Relaxed structures: P42/mnm MgF2(101) on C2/m ZnV2O6(001)

2 cells of MgF2(101) on 3 of ZnV2O6(001), with [11-1] along [1-30]; the film is strained by +0.4% and −4.6% in the plane and +1.6% along its normal. The learned potential PET-MAD placed the film on the substrate, for up to three pairs of terminations. DFT then relaxed up to 6 Å on each side of the interface, with the rest of the substrate held and the rest of the film rigid, and the same atoms of each slab alone.

The interface (64 F, 32 Mg, 72 O, 24 V and 12 Zn atoms), relaxed in r2SCAN+rVV10:
204
Lattice="-5.2432 -4.6048 0 5.2432 -4.6048 0 0 0 57.6" pbc="T T F"
O -1.747 -5.767 6.661
O 1.748 -5.767 6.661
O 0.001 -1.162 6.661
V -3.491 -5.542 7.296
V 0.004 -5.542 7.296
V 3.5 -5.542 7.296
O -3.492 -3.983 7.787
O 0.004 -3.983 7.787
O 3.499 -3.983 7.787
O 0.005 -6.465 8.686
O -1.743 -1.86 8.686
O 1.752 -1.86 8.686
Zn -1.748 -7.542 9.43
Zn 1.747 -7.542 9.43
Zn -0.001 -2.937 9.43
O 0.002 -8.747 10.106
O -1.746 -4.143 10.106
O 1.75 -4.143 10.106
O -1.746 -6.601 11.139
O 1.749 -6.601 11.139
O 0.002 -1.996 11.139
V -1.745 -4.961 11.544
V 1.75 -4.961 11.544
V 0.002 -0.356 11.544
O -3.496 -4.724 12.072
O 0 -4.724 12.072
O 3.496 -4.724 12.072
O 0 -7.915 12.833
O -1.748 -3.311 12.833
O 1.748 -3.311 12.833
V -1.748 -7.66 13.347
V 1.748 -7.66 13.347
V 0 -3.055 13.347
O -1.748 -6.014 13.739
O 1.748 -6.014 13.739
O 0 -1.409 13.739
O -3.496 -3.878 14.802
O 0 -3.878 14.802
O 3.496 -3.878 14.802
Zn -1.748 -5.056 15.45
Zn 1.748 -5.056 15.45
Zn 0 -0.451 15.45
O 0 -6.233 16.097
O -1.748 -1.628 16.097
O 1.748 -1.628 16.097
O 0 -8.702 17.16
O -1.748 -4.098 17.16
O 1.748 -4.098 17.16
V 0 -7.056 17.552
V -1.748 -2.451 17.552
V 1.748 -2.451 17.552
O -1.748 -6.801 18.067
O 1.748 -6.801 18.067
O 0 -2.196 18.067
O -3.496 -5.387 18.827
O 0 -5.387 18.827
O 3.496 -5.387 18.827
V -1.748 -5.132 19.341
V 1.748 -5.132 19.341
V 0 -0.527 19.341
O 0 -8.091 19.734
O -1.748 -3.486 19.734
O 1.748 -3.486 19.734
O -1.748 -5.955 20.797
O 1.748 -5.955 20.797
O 0 -1.35 20.797
Zn 0 -7.133 21.444
Zn -1.748 -2.528 21.444
Zn 1.748 -2.528 21.444
O -3.495 -3.705 22.091
O 0 -3.705 22.091
O 3.496 -3.705 22.091
O 0 -6.174 23.154
O -1.748 -1.57 23.154
O 1.748 -1.57 23.154
V -3.496 -4.528 23.546
V 0 -4.528 23.546
V 3.496 -4.528 23.546
O 0 -8.878 24.061
O -1.748 -4.273 24.061
O 1.748 -4.273 24.061
O 1.725 -7.466 24.806
O -1.725 -7.438 24.755
O 0.004 -2.935 24.957
V -0.007 -7.25 25.331
V -1.767 -2.594 25.359
V 1.795 -2.632 25.387
O 0.004 -5.603 25.732
O -3.498 -5.59 25.782
O 3.502 -5.586 25.756
O -0.093 -8.049 26.798
O -1.934 -3.424 26.803
O 2.049 -3.397 26.805
Zn -0.495 -4.711 27.291
Zn -3.742 -4.686 27.5
Zn 3.547 -4.568 27.617
O -0.116 -1.167 28.22
O 2.121 -5.808 28.33
O -1.875 -5.73 28.34
O 0.271 -3.813 28.718
O -3.647 -3.623 29.12
V 0.025 -2.356 29.443
O 3.543 -3.465 29.495
V 1.89 -6.709 29.661
V -1.687 -6.469 29.818
O 0.105 -6.338 30.271
O -1.58 -2.456 30.267
O 1.508 -2.019 30.269
F 2.358 -5.28 31.314
F -2.173 -5.277 31.392
F -5.221 -4.602 31.483
F 0.116 -4.082 31.639
Mg -1.572 -3.485 32.141
Mg 0.727 -5.801 32.203
Mg 3.638 -4.015 32.207
Mg 1.174 -1.347 32.195
F 1.94 -7.421 32.782
F 2.105 -2.9 32.918
F -0.685 -6.912 32.953
F -0.592 -2.055 32.984
F -1.648 -4.452 33.936
F 0.936 -5.17 34.042
F -4.184 -5.144 34.016
F 3.571 -4.564 34.065
Mg -3.249 -3.607 34.714
Mg -0.693 -5.978 34.752
Mg 1.982 -3.688 34.762
Mg -0.565 -1.349 34.803
F 0.387 -7.42 35.518
F -2.243 -6.831 35.542
F 0.415 -2.826 35.537
F -2.197 -2.206 35.523
F -0.673 -5.103 36.544
F -3.279 -4.509 36.537
F 4.594 -5.114 36.584
F 1.958 -4.529 36.566
Mg 0.378 -8.266 37.338
Mg -2.244 -5.963 37.338
Mg 2.999 -5.963 37.338
Mg 0.378 -3.662 37.338
F -1.165 -7.367 38.131
F 1.46 -6.867 38.133
F -1.165 -2.763 38.131
F 1.46 -2.262 38.133
F -2.295 -5.061 39.11
F 2.948 -5.061 39.11
F -4.913 -4.56 39.111
F 0.33 -4.56 39.111
Mg 1.409 -5.963 39.904
Mg -1.212 -3.661 39.904
Mg 4.031 -3.662 39.904
Mg 1.408 -1.359 39.904
F -0.13 -6.867 40.699
F -2.756 -2.763 40.698
F 2.488 -2.763 40.698
F -0.131 -2.262 40.699
F -3.886 -5.061 41.676
F 1.357 -5.061 41.676
F -1.26 -4.56 41.677
F 3.983 -4.56 41.677
Mg -0.182 -5.963 42.47
Mg -2.803 -3.662 42.471
Mg 2.44 -3.662 42.471
Mg -0.182 -1.359 42.47
F 0.897 -7.367 43.264
F -1.721 -6.866 43.265
F 0.897 -2.763 43.264
F -1.721 -2.262 43.265
F -0.233 -5.061 44.242
F -2.851 -4.56 44.243
F 2.392 -4.56 44.243
F -0.233 -0.457 44.242
Mg 0.849 -8.266 45.037
Mg -1.773 -5.963 45.037
Mg 3.47 -5.963 45.037
Mg 0.849 -3.662 45.037
F -0.694 -7.367 45.83
F 1.931 -6.866 45.832
F -0.694 -2.763 45.83
F 1.931 -2.262 45.832
F -1.798 -5.094 46.833
F 3.445 -5.094 46.833
F -4.421 -4.534 46.832
F 0.822 -4.534 46.832
Mg -0.747 -8.283 47.615
Mg -3.368 -5.948 47.616
Mg 1.875 -5.948 47.616
Mg -0.747 -3.678 47.615
F 0.284 -6.816 48.337
F -2.338 -2.81 48.335
F 2.906 -2.81 48.335
F 0.284 -2.212 48.337
F -3.417 -5.116 49.476
F 1.826 -5.116 49.476
F -0.794 -4.51 49.476
F 4.449 -4.51 49.476
Mg 0.209 -6.083 50.15
Mg 0.209 -1.479 50.15
Mg -2.413 -3.542 50.15
Mg 2.831 -3.542 50.15
F 1.288 -7.435 50.946
F -1.335 -6.793 50.947
F 1.288 -2.83 50.946
F -1.335 -2.189 50.947

The strained slab of P42/mnm MgF2(101) alone (64 F and 32 Mg atoms), relaxed in r2SCAN+rVV10:
96
Lattice="-5.2432 -4.6048 0 5.2432 -4.6048 0 0 0 33.6" pbc="T T F"
F -0.009 -9.083 7.053
F -2.631 -5.148 7.053
F 2.613 -5.148 7.053
F -0.009 -4.478 7.053
Mg 1.056 -5.847 7.831
Mg -1.566 -3.78 7.831
Mg 3.678 -3.78 7.831
Mg 1.056 -1.242 7.831
F -0.568 -6.805 8.503
F -3.191 -2.823 8.502
F 2.052 -2.823 8.502
F -0.57 -2.199 8.502
F -4.255 -5.128 9.652
F 0.988 -5.128 9.652
F -1.634 -4.499 9.652
F 3.61 -4.499 9.652
Mg -0.617 -5.983 10.363
Mg -3.239 -3.644 10.363
Mg 2.004 -3.644 10.362
Mg -0.617 -1.378 10.363
F 0.415 -7.42 11.136
F -2.207 -6.81 11.136
F 0.415 -2.816 11.137
F -2.208 -2.205 11.136
F -0.635 -5.117 12.17
F 4.608 -5.117 12.17
F -3.258 -4.511 12.168
F 1.985 -4.511 12.168
Mg 0.398 -8.267 12.944
Mg -2.224 -5.964 12.944
Mg 3.019 -5.964 12.944
Mg 0.398 -3.662 12.944
F -1.145 -7.368 13.738
F 1.48 -6.867 13.739
F -1.145 -2.763 13.738
F 1.48 -2.262 13.739
F -2.275 -5.062 14.716
F 2.968 -5.062 14.716
F -4.893 -4.561 14.717
F 0.35 -4.561 14.717
Mg 1.428 -5.964 15.51
Mg -1.193 -3.662 15.511
Mg 4.051 -3.662 15.511
Mg 1.428 -1.359 15.51
F -0.111 -6.867 16.305
F -2.736 -2.763 16.304
F 2.507 -2.763 16.304
F -0.111 -2.262 16.305
F -3.866 -5.062 17.282
F 1.377 -5.062 17.282
F -1.241 -4.561 17.283
F 4.003 -4.561 17.283
Mg -0.162 -5.964 18.077
Mg -2.783 -3.662 18.077
Mg 2.46 -3.662 18.077
Mg -0.162 -1.359 18.077
F 0.917 -7.368 18.87
F -1.701 -6.867 18.872
F 0.917 -2.763 18.87
F -1.701 -2.262 18.872
F -0.214 -5.062 19.849
F -2.831 -4.561 19.85
F 2.412 -4.561 19.85
F -0.214 -0.457 19.849
Mg 0.869 -8.267 20.643
Mg -1.753 -5.964 20.643
Mg 3.49 -5.964 20.643
Mg 0.869 -3.662 20.643
F -0.674 -7.368 21.437
F 1.951 -6.867 21.438
F -0.674 -2.763 21.437
F 1.951 -2.262 21.438
F -1.778 -5.095 22.439
F 3.465 -5.095 22.439
F -4.402 -4.535 22.438
F 0.842 -4.535 22.438
Mg -0.727 -8.283 23.221
Mg -3.349 -5.948 23.222
Mg 1.895 -5.948 23.222
Mg -0.727 -3.679 23.221
F 0.304 -6.817 23.943
F -2.318 -2.81 23.942
F 2.925 -2.81 23.942
F 0.304 -2.212 23.943
F -3.397 -5.116 25.083
F 1.846 -5.116 25.083
F -0.775 -4.51 25.082
F 4.469 -4.51 25.082
Mg 0.228 -6.084 25.756
Mg -2.393 -3.543 25.756
Mg 2.851 -3.543 25.756
Mg 0.228 -1.479 25.756
F 1.307 -7.436 26.552
F -1.316 -6.794 26.553
F 1.307 -2.831 26.552
F -1.316 -2.189 26.553
